Relaxed structures from a DFT study of interstitial H in amorphous In-Ga-Zn oxide (In:Ga:Zn = 2:3:1)

They can include metastable forms and reference structures, such as a clean host or a free molecule. Learned potentials proposed many of the starting structures, and made any amorphous part.

A periodic cell (Ga36HIn24O102Zn12, charge -1), relaxed in HSE06:
175
Lattice="12.9229 0 0 0 12.9229 0 0 0 12.9229" pbc="T T T"
Zn 12.58 3.505 0.101
O 7.419 8.432 0.062
O 3.573 2.378 0.204
Ga 2.873 4.111 0.269
Zn 6.235 4.516 0.46
O 1.161 4.642 0.534
O 1.745 7.795 0.542
O 8.642 2.725 0.663
Zn 1.249 11.365 0.735
Ga 9.518 4.329 0.793
O 8.055 5.541 0.813
Zn 10.481 11.636 0.882
O 6.354 1.13 1.013
Ga 12.199 8.832 0.966
O 10.518 9.673 1.075
O 5.693 10.996 1.067
O 4.543 8.392 1.175
Ga 2.908 9.091 1.159
Ga 7.079 12.283 1.242
O 3.768 12.688 1.196
O 1.127 0.301 1.324
O 11.693 2.195 1.285
Ga 2.715 1.206 1.452
O 3.69 5.076 1.628
Zn 4.79 6.601 1.551
O 8.861 12.816 1.584
In 6.396 9.143 1.775
Ga 7.333 2.395 1.889
In 1.111 6.232 1.863
O 12.185 7.23 1.866
O 0.142 10.191 1.914
Ga 12.532 0.81 2.134
O 6.103 3.729 2.151
O 8.135 10.055 2.536
O 9.899 4.486 2.611
O 2.872 10.273 2.585
O 11.354 12.369 2.612
O 2.589 2.58 2.669
O 6.351 7.216 2.748
Ga 9.69 9.14 2.655
Zn 7.937 6.108 2.8
Zn 11.378 3.146 2.929
O 12.804 4.589 2.927
In 4.483 11.591 2.904
O 9.451 7.347 3.052
O 6.509 12.396 3.123
In 4.22 3.772 3.242
In 11.153 6.129 3.302
O 2.115 7.17 3.433
In 9.575 0.318 3.493
O 0.227 1.799 3.603
O 7.959 1.957 3.567
Ga 12.365 10.656 3.634
Ga 1.129 3.447 3.72
O 5.629 9.868 3.793
Zn 2.37 9.242 4.087
O 10.761 9.786 4.07
Zn 7.359 10.898 4.152
O 4.261 0.333 4.271
O 10.566 1.959 4.397
In 6.275 1.002 4.519
O 2.524 4.406 4.483
O 4.779 5.83 4.457
In 5.528 7.939 4.581
In 8.966 3.393 4.737
O 7.649 5.184 4.663
O 5.49 3.023 4.755
Ga 2.978 6.257 4.772
O 0.589 9.56 4.799
O 12.763 12.083 4.793
H 8.196 8.763 4.909
O 12.28 6.36 4.987
O 8.416 12.485 5.044
O 10.228 4.927 5.265
O 3.612 8.254 5.343
Ga 5.997 4.689 5.383
O 8.142 9.559 5.446
In 12.52 1.247 5.485
O 0.165 3.469 5.609
In 8.983 6.609 5.85
O 2.816 10.843 5.812
In 0.466 7.74 5.926
Ga 1.126 11.477 5.967
In 3.528 0.901 6.053
Ga 11.871 4.864 6.138
In 10.303 9.209 6.161
O 1.488 0.481 6.39
O 2.129 6.223 6.412
O 6.476 7.691 6.435
O 6.089 0.646 6.568
O 8.114 3.061 6.677
O 3.373 2.811 6.828
In 1.746 4.127 6.847
Ga 3.318 9.376 6.845
Ga 8.544 12.088 6.827
O 5.541 5.035 7.103
O 11.975 8.538 7.198
O 7.012 11.006 7.193
O 10.041 11.092 7.172
O 11.772 1.087 7.408
Ga 7.288 9.143 7.362
O 10.936 3.766 7.515
O 12.855 5.669 7.492
O 1.71 8.606 7.506
O 0.169 11.115 7.541
Ga 7.134 1.737 7.652
O 8.592 5.809 7.806
Ga 5.424 11.866 7.75
Ga 9.164 4.063 7.868
O 3.805 12.908 7.939
O 8.605 0.641 8.006
Ga 5.685 6.658 7.97
O 4.599 10.151 7.958
O 9.004 8.906 8.097
O 4.04 7.54 8.189
Ga 2.334 6.794 8.284
Ga 12.177 12.479 8.336
Zn 1.938 1.038 8.355
O 0.927 2.734 8.39
In 4.424 3.678 8.439
Ga 0.138 9.465 8.448
Ga 12.024 2.694 8.543
O 2.63 4.892 8.704
O 6.251 2.746 8.874
O 6.625 8.035 8.963
Ga 9.845 10.543 9.025
Ga 12.445 5.991 9.236
O 6.023 12.784 9.238
In 8.833 7.194 9.395
O 0.666 0.017 9.526
O 10.747 12.243 9.46
Ga 9.665 0.81 9.586
O 9.004 3.616 9.64
O 11.464 9.711 9.551
O 3.369 2.123 9.67
O 5.387 5.386 9.656
O 1.029 7.02 9.677
In 4.789 8.975 9.715
Ga 4.302 0.497 9.839
O 10.946 6.827 9.869
O 1.351 9.801 9.905
O 8.281 11.088 9.899
O 11.125 1.923 10.018
O 12.433 4.302 9.962
In 1.671 3.553 10.264
In 7.077 4.095 10.28
Ga 1.525 11.52 10.519
O 3.26 12.066 10.612
Zn 10.623 3.896 10.722
Ga 7.183 12.557 10.692
Ga 11.115 8.433 10.833
O 8.391 1.04 10.862
O 7.974 5.95 10.877
O 3.614 7.678 10.904
O 9.29 8.586 10.978
Ga 4.364 6.004 11.094
O 5.647 10.21 11.083
In 12.46 0.688 11.443
In 1.596 8.289 11.389
O 5.333 0.381 11.514
O 3.115 4.7 11.464
In 7.733 9.886 11.552
O 0.678 2.401 11.716
O 6.102 3.311 11.92
O 0.456 11.828 11.941
O 12.439 8.497 12.075
Ga 7.443 6.743 12.412
In 4.385 11.442 12.351
O 7.639 11.811 12.381
O 10.808 0.046 12.464
O 10.854 4.406 12.526
O 5.602 6.151 12.532
Ga 5.273 1.821 12.598
O 2.628 10.227 12.637
Zn 9.217 1.047 12.726
